Relaxed structures: amorphous C29H28Si27N16 at 2.484 g/cm³

A learned potential made each cell by melting and quenching, and DFT then relaxed it at 0 K.

A cell of the glass, at a fixed density (C36H34N20Si33), relaxed in r2SCAN+rVV10:
123
Lattice="10.3813 0 0 0 10.3813 0 0 0 10.3813" pbc="T T T"
N 7.667 3.024 0.077
Si 6.003 9.472 0.166
Si 2.584 5.331 0.273
C 10.293 4.466 0.625
C 3.393 6.975 0.711
Si 8.843 9.703 0.81
N 9.541 0.935 0.922
C 0.89 5.369 0.857
H 2.26 3.137 1.121
Si 5.231 6.813 1.124
C 6.343 5.272 1.22
Si 4.639 2.962 1.286
Si 8.632 2.377 1.389
C 3.05 3.846 1.398
N 1.92 0.415 1.579
C 7.558 6.215 1.683
C 7.138 9.684 1.674
C 9.586 3.91 1.814
H 8.573 4.33 1.919
H 8.488 5.702 1.883
C 5.876 4.117 2.123
C 9.998 8.981 2.118
Si 0.293 0.399 2.194
Si 2.5 7.829 2.176
C 0.666 7.896 2.287
N 4.7 1.418 2.405
H 2.832 4.079 2.437
H 6.715 3.583 2.57
Si 0.687 6.095 2.57
Si 3.198 0.283 2.687
N 3.655 9.043 2.724
Si 6.411 0.57 2.811
H 8.382 0.771 2.916
C 7.249 7.006 2.939
C 5.728 7.262 2.929
Si 8.282 8.561 2.92
C 7.832 1.739 2.972
H 0.903 3.839 3.023
H 5.306 4.484 2.996
H 3.2 5.678 3.013
C 10.308 4.338 3.091
H 4.603 1.917 3.312
N 2.524 6.361 3.364
N 0.267 1.46 3.534
H 5.324 6.373 3.458
Si 4.909 8.638 3.853
C 7.643 6.298 4.217
N 5.941 10.033 4.248
N 2.699 0.618 4.272
Si 9.162 2.05 4.288
H 7.141 5.335 4.32
H 8.726 6.185 4.292
C 9.608 3.899 4.362
H 2.195 4.083 4.362
H 1.286 8.693 4.397
H 8.671 4.412 4.497
N 2.703 3.234 4.595
C 8.675 9.012 4.625
Si 1.568 1.842 4.746
H 2.464 10.102 4.693
H 6.056 3.421 4.861
Si 2.865 6.726 5.114
H 7.368 6.895 5.084
H 10.202 4.141 5.25
N 3.975 8.048 5.218
C 0.687 8.267 5.202
C 9.831 9.017 5.343
Si 7.328 10.037 5.418
N 5.568 3.939 5.586
C 8.42 1.081 5.725
H 3.709 0.314 5.81
Si 3.868 3.739 5.828
C 1.299 7.256 5.871
N 3.307 5.392 6.179
H 6.157 7.252 6.202
C 0.69 1.669 6.263
Si 9.977 0.199 6.362
Si 8.398 2.672 6.651
C 4.052 0.101 6.815
H 0.589 5.446 6.76
H 7.485 5.497 6.798
Si 4.348 8.623 6.825
Si 6.727 4.195 6.95
C 7.07 9.056 7.015
C 0.945 6.445 7.087
C 6.053 7.93 7.053
H 8.089 8.692 7.157
C 10.231 2.502 7.255
C 3.75 2.646 7.334
H 2.647 2.573 7.434
H 9.328 7.075 7.494
C 4.242 1.21 7.581
H 0.327 3.436 7.597
Si 2.667 5.951 7.7
H 6.869 9.776 7.809
N 7.111 2.677 7.868
C 10.305 7.037 8.004
N 10.056 10.132 8.029
N 3.686 7.432 8.151
H 1.83 1.423 8.343
C 5.736 4.922 8.535
Si 5.554 6.84 8.496
Si 10.03 1.337 8.78
Si 4.282 3.761 8.766
H 10.147 6.354 8.851
Si 0.074 8.683 8.861
N 2.895 4.847 9.008
H 8.208 8.833 9.024
Si 7.668 1.796 9.205
Si 4.862 0.964 9.284
C 1.46 1.464 9.377
N 6.503 0.498 9.598
N 1.63 8.942 9.642
Si 3.22 8.25 9.706
H 1.688 2.446 9.793
C 8.861 8.49 9.835
N 4.624 2.543 10.003
H 10.085 4.062 10.012
Si 7.024 4.642 9.953
C 6.086 7.668 10.07
C 4.093 9.866 10.138
Si 2.23 0.087 10.288
Si 7.85 6.951 10.319

A cell of the glass, at a fixed density (C36H36N20Si34), relaxed in r2SCAN+rVV10:
126
Lattice="10.4431 0 0 0 10.4431 0 0 0 10.4431" pbc="T T T"
Si 6.996 0.119 0.241
N 6.655 1.849 0.268
Si 0.056 3.702 0.63
Si 8.376 5.755 0.582
Si 9.359 8.539 0.637
C 3.511 1.014 0.833
Si 6.402 7.919 0.8
N 8.66 10.158 0.852
Si 5.555 5.007 0.988
N 10.025 5.353 1.065
N 8.067 7.398 1.129
N 9.292 2.546 1.22
Si 3.478 7.195 1.157
N 1.557 3.251 1.331
N 7.254 4.635 1.294
N 5.241 6.712 1.314
N 5.921 9.546 1.254
Si 7.57 2.919 1.364
N 0.396 8.163 1.587
Si 9.589 0.873 1.774
Si 2.051 1.654 1.844
Si 4.355 10.112 1.802
N 2.333 5.94 1.937
N 3.16 8.814 1.868
N 0.82 0.451 2.004
N 4.528 4.089 2.012
Si 0.576 6.454 2.066
Si 2.806 4.161 2.162
Si 1.51 9.268 2.396
N 6.863 2.527 2.869
N 8.912 0.835 3.297
C 2.879 2.394 3.329
Si 5.393 3.294 3.332
C 4.679 0.587 3.368
H 0.416 4.202 3.582
H 9.234 5.843 3.62
H 6.144 9.473 3.639
C 4.235 1.862 3.728
H 5.938 5.583 3.678
C 10.093 6.526 3.715
Si 7.314 1.225 3.852
C 5.898 0.03 3.998
H 7.538 7.254 4.041
H 8.039 4.413 4.089
H 1.809 5.141 4.21
H 1.747 0.133 4.348
C 1.749 9.486 4.282
C 1.081 4.359 4.441
C 5.934 4.746 4.393
H 3.945 9.245 4.543
H 8.708 9.293 4.603
Si 1.851 2.746 4.819
C 10.15 7.267 4.83
Si 9.55 0.98 4.854
C 7.334 4.522 4.921
H 3.888 4.979 4.943
C 3.01 8.994 5.039
H 5.711 0.003 5.086
C 7.275 7.441 5.087
H 2.986 7.893 5.088
H 0.461 4.791 5.21
H 7.003 8.489 5.186
H 6.384 6.891 5.345
N 0.529 1.757 5.411
Si 0.444 8.812 5.436
C 7.874 1.547 5.546
C 4.864 4.981 5.45
H 7.671 5.4 5.481
C 9.253 9.654 5.476
H 9.716 4.164 6.011
H 4.26 6.996 6.002
N 2.987 2.896 6.092
H 4.887 4.102 6.085
Si 7.68 3.219 6.187
Si 8.805 7.234 6.229
C 4.825 6.144 6.378
Si 4.151 1.672 6.459
H 0.468 5.867 6.552
Si 8.181 0.134 6.688
H 2.076 5.169 6.767
C 9.302 3.635 6.868
Si 2.846 9.461 6.892
Si 10.439 2.21 7.049
H 5.821 10.349 7.027
H 6.575 8.833 7.113
C 1.126 8.896 7.183
C 10.17 6.232 7.261
Si 2.488 3.899 7.382
N 3.137 0.624 7.482
C 6.451 3.436 7.496
H 3.995 8.586 7.511
C 6.669 9.845 7.517
C 5.261 6.202 7.646
H 6.17 1.394 7.661
C 9.501 0.783 7.773
C 5.648 2.324 7.854
Si 9.517 4.83 8.234
C 1.221 2.894 8.293
H 3.595 4.182 8.305
Si 0.619 7.461 8.293
Si 0.064 9.846 8.419
Si 6.316 4.919 8.548
H 2.34 5.905 8.51
H 7.889 2.02 8.588
Si 8.052 7.499 8.551
Si 4.766 7.49 8.824
Si 2.325 1.427 8.859
C 8.832 1.574 8.884
C 8.033 5.638 9.137
C 6.397 9.737 9.051
C 2.059 6.69 9.218
H 5.35 10.086 9.164
H 9.442 2.377 9.266
C 0.423 3.888 9.257
C 9.65 8.349 9.254
C 6.421 8.199 9.379
H 1.146 4.675 9.498
C 1.257 0.133 9.591
H 8.689 0.934 9.73
Si 5.344 2.496 9.701
C 3.318 7.281 9.812
N 5.37 4.257 9.879
H 1.542 6.168 10.029
C 3.743 1.671 10.102
H 1.871 9.811 10.081
H 0.657 0.621 10.349

A cell of the glass, at a fixed density (C36H34N20Si33), relaxed in r2SCAN+rVV10:
123
Lattice="10.3813 0 0 0 10.3813 0 0 0 10.3813" pbc="T T T"
C 1.972 7.628 0.025
H 5.845 3.534 0.139
H 7.208 4.819 0.313
N 2.204 0.941 0.495
C 8.93 2.07 0.514
C 3.031 8.648 0.578
C 2.091 6.216 0.74
H 5.9 0.761 0.77
Si 1.896 2.528 0.994
C 6.148 10.095 1.008
Si 7.997 9.978 1.072
N 3.474 3.161 1.183
C 9.165 4.809 1.225
Si 4.516 7.384 1.236
C 7.692 4.934 1.28
H 7.797 7.634 1.386
C 3.402 6.021 1.495
C 8.676 1.298 1.74
H 7.39 5.886 1.709
C 9.979 8.005 1.676
Si 2.535 10.112 1.71
C 8.479 8.326 1.893
H 7.302 4.157 1.959
Si 0.728 6.534 1.976
N 0.951 2.572 2.429
Si 3.511 4.448 2.359
C 9.865 5.188 2.386
H 4.165 1.238 2.633
N 5.483 7.923 2.644
H 5.61 5.486 2.674
Si 5.565 9.663 2.712
N 1.1 10.185 2.795
C 3.944 0.189 2.875
Si 0.047 1.181 2.904
H 9.187 5.681 3.103
Si 0.487 8.62 3.178
H 5.485 2.647 3.256
Si 0.627 4.002 3.342
H 4.57 4.051 3.269
N 1.617 7.34 3.261
Si 7.632 1.495 3.388
N 2.186 4.701 3.512
Si 5.623 6.525 3.696
Si 8.053 8.599 3.734
N 6.346 2.581 3.788
H 3.51 0.205 3.872
C 7.009 10.163 3.857
Si 2.557 6.288 4.251
N 9.686 8.424 4.388
N 9.884 3.767 4.665
N 4.204 6.702 4.688
Si 9.312 2.087 4.805
C 7.042 6.123 4.932
H 2.534 2.769 4.962
H 1.879 1.15 5.262
C 7.377 7.605 5.268
H 4.049 4.231 5.368
Si 8.642 4.848 5.415
H 3.993 9.951 5.405
Si 6.155 2.701 5.52
H 2.464 9.075 5.572
H 3.543 1.533 5.708
C 2.53 1.935 5.665
H 0.869 5.804 5.75
Si 6.84 10.182 5.729
N 1.82 6.164 5.764
Si 9.134 7.672 5.881
C 4.878 3.948 6.003
C 3.457 9.226 6.009
Si 4.507 7.711 6.118
C 9.506 0.929 6.184
C 6.364 8.374 6.199
C 7.572 3.667 6.278
N 5.947 1.18 6.37
Si 6.296 5.097 6.364
C 8.674 10.252 6.381
N 9.428 6.031 6.487
H 0.116 0.834 6.612
H 1.102 2.898 6.945
C 2.062 2.374 7.04
H 4.471 3.658 6.98
C 9.295 9.067 7.047
H 3.329 9.685 6.987
H 10.357 9.246 7.235
Si 2.19 6.656 7.332
H 1.619 0.297 7.468
H 2.743 3.121 7.455
N 3.934 6.77 7.514
H 1.657 8.027 7.565
H 7.95 1.674 7.682
C 6.597 8.466 7.721
C 1.873 1.208 8.021
H 8.827 8.807 7.986
Si 7.67 3.758 8.128
Si 5.906 1.071 8.165
C 6.526 5.379 8.204
Si 9.871 5.726 8.229
N 1.249 5.627 8.356
C 6.204 9.609 8.389
H 0.992 1.452 8.615
C 7.49 1.938 8.651
N 9.249 4.145 8.712
Si 4.841 5.987 8.809
H 3.466 8.764 8.817
H 9.533 1.668 8.913
Si 7.244 7 8.982
H 0.365 10.267 8.971
N 4.538 1.755 9.155
N 3.766 4.669 9.308
Si 3.085 0.739 9.374
C 9.124 6.92 9.382
H 2.302 7.496 9.378
C 8.676 1.401 9.555
C 10.06 9.753 9.623
Si 2.055 4.952 9.716
C 3.64 9.388 9.699
C 8.875 10.325 9.885
Si 5.463 9.117 9.952
Si 4.468 3.267 10.099
C 5.624 7.246 10.079
N 1.136 3.551 10.221
Si 9.785 3.661 10.3
Si 10.374 8.058 10.255

A cell of the glass, at a fixed density (C36H35N19Si34), relaxed in r2SCAN+rVV10:
124
Lattice="10.4124 0 0 0 10.4124 0 0 0 10.4124" pbc="T T T"
C 7.111 7.81 0.308
Si 5.057 5.971 0.439
H 6.378 8.596 0.378
H 5.558 10.053 0.494
C 6.335 0.391 0.588
Si 6.429 3.292 0.945
H 4.7 1.594 1.26
C 5.79 1.605 1.306
Si 3.333 3.586 1.273
C 5.022 4.374 1.346
C 2.656 6.807 1.338
H 7.335 7.49 1.324
H 9.599 8.963 1.259
N 9.081 1.083 1.478
Si 9.259 5.543 1.547
H 0.61 7.311 1.493
C 0.472 4.565 1.55
C 1.526 7.901 1.581
H 4.723 9.235 1.582
C 4.171 7.097 1.781
Si 7.567 0.264 1.943
H 3.22 2.314 2.03
H 1.112 2.579 2.314
Si 2.004 5.306 2.35
H 5.148 4.629 2.401
C 4.585 8.498 2.373
C 0.317 3.325 2.476
C 7.542 3.401 2.511
Si 9.158 2.379 2.601
H 4.349 6.438 2.64
Si 9.246 8.594 2.645
C 6.338 1.392 2.749
C 8.155 4.658 2.734
N 9.293 6.89 2.725
N 7.63 9.226 2.848
H 0.259 0.008 3.218
H 5.71 0.656 3.245
C 3.515 9.047 3.324
C 6.634 2.659 3.511
H 0.458 3.633 3.527
Si 1.923 7.963 3.497
Si 6.229 8.388 3.456
H 3.943 1.924 3.843
H 5.736 3.231 3.77
C 10.24 9.619 3.845
H 4.706 5.02 3.92
Si 8.31 6.041 3.879
H 9.114 1.813 3.967
N 6.834 6.835 3.997
C 3.395 10.211 4.038
C 1.757 6.053 4.198
H 7.154 2.44 4.449
C 4.09 1.083 4.53
H 9.496 10.131 4.468
C 0.932 8.954 4.643
H 5.146 0.988 4.74
H 1.661 2.631 4.667
C 4.704 5.26 4.977
C 5.587 8.563 5.193
Si 5.788 6.701 5.384
Si 2.187 10.245 5.438
H 5.084 4.404 5.541
N 8.992 5.895 5.458
H 4.745 9.133 5.535
H 9.226 2.937 5.614
Si 3.032 5.653 5.584
Si 0.32 5.71 5.696
H 6.5 8.872 5.719
N 3.408 1.362 5.849
H 6.984 3.737 5.841
H 6.432 0.815 5.976
Si 2.104 2.719 6.08
H 9.511 10.097 6.189
H 3.24 6.906 6.354
Si 0.884 8.492 6.381
H 8.437 1.745 6.645
C 8.779 2.786 6.605
C 0.9 0.547 6.723
C 0.859 4.239 6.689
H 8.206 8.172 6.734
C 7.592 3.769 6.758
C 2.427 4.366 6.828
N 2.496 9.111 6.773
Si 8.029 5.53 6.912
N 0.541 6.949 6.936
C 6.061 0.635 7.001
N 6.448 6.309 6.96
C 10.27 9.959 6.972
Si 4.418 1.412 7.334
C 1.271 1.692 7.456
N 7.964 8.676 7.586
Si 10.304 3.013 7.679
N 4.71 3.099 7.82
Si 6.41 9.399 7.869
C 6.727 1.451 8.081
Si 6.433 3.193 8.109
N 5 8.411 8.086
Si 3.43 9.169 8.217
Si 3.463 4.162 8.432
N 8.914 5.807 8.402
Si 5.529 6.788 8.398
Si 9.345 9.37 8.413
N 3.576 0.5 8.602
Si 0.015 6.657 8.559
Si 2.188 1.397 9.196
C 4.111 5.778 9.169
N 10.311 8.24 9.331
Si 7.145 0.354 9.412
N 8.858 0.163 9.492
N 1.145 5.75 9.484
N 2.6 8.341 9.469
C 10.127 2.91 9.594
H 7.888 2.962 9.593
C 7.149 3.757 9.74
C 2.602 3.197 9.896
H 9.238 3.418 9.94
Si 7.981 5.449 9.851
Si 2.624 6.64 9.854
C 6.566 6.615 9.973
N 1.122 0.347 10.183
Si 0.977 4.135 10.202
H 8.041 8.214 10.316
Si 1.224 8.963 10.331
Si 9.944 1.131 10.356

A cell of the glass, at a fixed density (C35H34N20Si33), relaxed in r2SCAN+rVV10:
122
Lattice="10.3564 0 0 0 10.3564 0 0 0 10.3564" pbc="T T T"
H 8.475 6.49 0.073
C 4.748 0.578 0.25
N 8.759 0.924 0.495
Si 10.208 1.919 0.561
H 6.504 3.314 0.552
H 4.362 5.664 0.601
H 6.57 8.735 0.607
H 1.329 9.271 0.737
C 1.68 10.292 0.671
N 9.851 3.577 0.758
N 1.423 5.898 0.834
H 5.064 1.263 1.046
N 3.243 8 1.156
Si 3.399 9.811 1.219
N 9.251 8.533 1.458
C 0.762 0.692 1.691
Si 0.5 4.62 1.658
H 5.659 9.667 1.747
Si 9.372 10.238 1.724
H 6.826 6.234 1.75
H 2.118 2.878 1.854
H 5.401 7.42 1.887
H 7.573 3.892 2.124
Si 2.235 6.96 2.105
C 6.351 7.069 2.263
N 9.769 5.607 2.504
C 1.7 3.529 2.645
Si 9.689 7.327 2.644
H 4.075 5.669 2.756
H 2.519 4.205 2.883
C 3.391 10.299 3.032
H 4.265 2.673 3.052
H 5.631 4.785 3.097
N 1.01 7.711 3.062
Si 5.305 10.216 3.058
N 8.667 0.343 3.191
C 5.343 2.646 3.233
C 7.56 3.776 3.217
N 3.278 6.079 3.235
C 6.048 1.504 3.288
C 6.911 7.674 3.321
Si 1.64 0.803 3.387
Si 7.825 1.856 3.607
C 6.041 3.905 3.606
H 3.198 9.354 3.562
Si 8.688 5.186 3.773
C 8.226 7.109 3.841
C 1.385 2.677 3.925
C 6.091 8.803 4.002
H 5.155 8.274 4.216
Si 1.215 8.22 4.702
Si 9.253 0.012 4.82
C 0.78 10.044 4.782
Si 3.402 6.167 4.985
Si 10.202 2.804 5.148
C 8.704 1.726 5.249
N 2.85 7.823 5.185
C 9.556 4.584 5.36
Si 5.552 4.076 5.469
Si 8.689 7.508 5.545
Si 2.297 3.217 5.553
N 5.008 5.756 5.705
N 0.074 7.271 5.653
Si 6.562 9.455 5.679
N 8.304 9.198 5.767
C 4.125 2.916 5.925
C 2.231 5.075 5.948
N 6.207 0.731 6.213
Si 0.48 5.666 6.19
N 3.311 0.027 6.289
Si 1.508 0.373 6.371
Si 3.676 8.659 6.44
N 6.907 3.614 6.523
N 5.454 8.411 6.507
Si 4.557 1.227 6.576
Si 7.506 1.89 6.615
C 0.96 2.208 6.563
N 7.718 6.417 6.562
Si 8.294 4.716 6.748
Si 5.974 6.78 6.79
H 4.05 3.368 6.933
H 9.907 8.383 7.387
Si 2.332 5.026 7.857
C 1.029 9.795 7.91
H 4.639 1.514 8.021
Si 10.03 2.432 8.03
C 3.221 7.88 8.017
N 8.38 1.577 8.082
C 0.41 5.199 8.124
C 9.49 4.24 8.221
C 0.215 8.738 8.15
H 4.506 9.594 8.238
H 7.601 8.054 8.297
C 5.778 6.638 8.643
H 5.741 0.215 8.729
H 2.952 2.756 8.711
C 2.808 6.691 8.746
H 8.084 9.655 8.68
H 2.91 1 8.754
C 4.13 8.745 8.796
C 3.232 3.784 8.919
H 4.323 3.869 8.902
H 5.151 5.76 8.857
H 6.733 6.357 9.101
C 7.69 8.744 9.139
H 6.475 3.484 9.154
Si 1.626 0.52 9.264
N 0.571 1.864 9.37
C 5.261 7.918 9.432
C 0.197 7.993 9.399
Si 1.035 6.378 9.487
H 3.552 9.245 9.581
Si 7.54 1.347 9.701
C 6.006 0.093 9.783
H 4.16 1.212 9.938
H 2.905 4.015 9.941
C 6.379 8.945 9.907
C 7.088 3.139 9.998
Si 8.65 4.26 9.968
H 0.829 8.509 10.108
Si 8.901 7.919 10.237
Si 3.954 6.946 10.326

A cell of the glass, at a fixed density (C36H34N20Si33), relaxed in r2SCAN+rVV10:
123
Lattice="10.3813 0 0 0 10.3813 0 0 0 10.3813" pbc="T T T"
C 3.238 1.42 0.005
H 4.011 2.181 0.124
Si 7.9 4.839 0.106
N 8 6.568 0.118
C 9.338 1.522 0.177
H 9.427 2.604 0.177
H 3.681 0.458 0.267
H 5.599 9.808 0.411
N 6.286 4.542 0.614
H 2.453 1.626 0.737
H 5.973 1.113 0.892
N 0.283 6.591 0.854
H 0.305 9.569 0.88
Si 0.441 4.889 1.009
Si 3.917 8.001 0.981
C 6.078 0.057 1.133
N 5.577 7.563 1.206
Si 1.542 7.653 1.199
H 7.839 8.982 1.309
C 9.124 4.388 1.384
H 1.934 9.981 1.44
H 3.778 9.326 1.63
C 7.516 9.978 1.577
Si 3.176 5.04 1.744
C 1.045 9.377 1.671
Si 8.695 0.945 1.827
H 1.099 1.901 2.132
C 2.969 6.879 2.142
N 1.639 4.375 2.181
Si 6.14 4.595 2.351
N 4.483 4.117 2.515
C 8.8 4.206 2.668
C 7.496 2.076 2.78
Si 6.295 10.126 2.911
Si 5.444 7.411 2.981
C 0.576 9.873 2.97
C 9.975 0.44 3.126
Si 1.544 2.932 3.075
C 7.561 3.536 3.122
H 9.514 4.452 3.445
N 6.279 5.991 3.474
C 3.593 7.227 3.499
C 6.579 1.396 3.553
N 2.963 2.391 3.94
H 8.151 7.707 3.872
N 5.877 8.819 3.89
Si 4.453 3.25 4.007
H 1.461 5.682 4.096
H 3.657 6.29 4.059
N 0.397 3.014 4.373
Si 1.652 9.572 4.418
C 2.931 8.202 4.536
H 8.702 9.168 4.542
C 5.878 2.178 4.623
Si 10.123 1.44 4.688
H 10.375 7.626 4.827
C 8.342 8.165 4.853
Si 7.452 3.123 4.971
H 4.008 0.122 5.143
H 3.734 8.68 5.119
N 4.589 4.531 5.201
C 1.622 5.579 5.171
Si 5.978 5.595 5.196
H 9.389 6.331 5.311
C 9.503 7.402 5.474
Si 6.579 8.508 5.451
C 1.134 0.555 5.567
Si 2.522 1.827 5.567
C 8.64 1.789 5.723
Si 0.782 4.037 5.769
H 8.276 5.229 5.9
Si 3.133 4.747 6.014
C 7.351 4.667 5.987
Si 2.21 7.132 5.987
C 3.852 0.711 6.061
N 5.781 7.095 6.101
Si 5.534 1.311 6.246
N 2.287 3.291 6.414
Si 8.223 0.201 6.5
H 9.184 2.392 6.505
C 6.499 10.08 6.536
H 3.529 0.016 6.823
N 10.007 4.068 6.905
C 3.33 6.139 7.158
Si 10.053 7.785 7.247
C 1.452 8.315 7.153
Si 0.835 10.083 7.198
C 9.389 9.602 7.396
C 5.981 2.588 7.543
Si 4.843 7.01 7.599
Si 7.208 3.967 7.704
H 2.653 6.057 8.015
N 4.351 8.644 7.951
Si 5.738 9.618 8.208
H 3.492 1.541 8.27
C 5.549 3.571 8.376
Si 9.954 4.808 8.369
N 9.845 6.561 8.437
H 2.68 3.99 8.494
Si 2.674 8.793 8.518
H 8.589 1.661 8.558
C 1.907 0.117 8.684
H 5.324 0.499 8.841
H 2.014 2.238 8.807
N 8.369 4.249 8.943
C 2.674 1.395 8.975
N 5.551 6.355 9.045
N 6.933 8.769 9.114
Si 8.517 9.63 9.134
C 8.34 1.092 9.467
C 2.373 4.354 9.472
H 1.221 10.286 9.521
H 7.328 1.41 9.729
H 0.658 3.177 9.653
C 0.887 4.254 9.703
Si 5.102 4.764 9.68
H 2.763 6.78 9.79
N 9.631 8.843 10.032
Si 9.54 7.213 10.058
Si 6.549 7.352 10.096
C 2.666 7.842 10.054
C 3.368 4.738 10.319
H 10.337 1.118 10.371
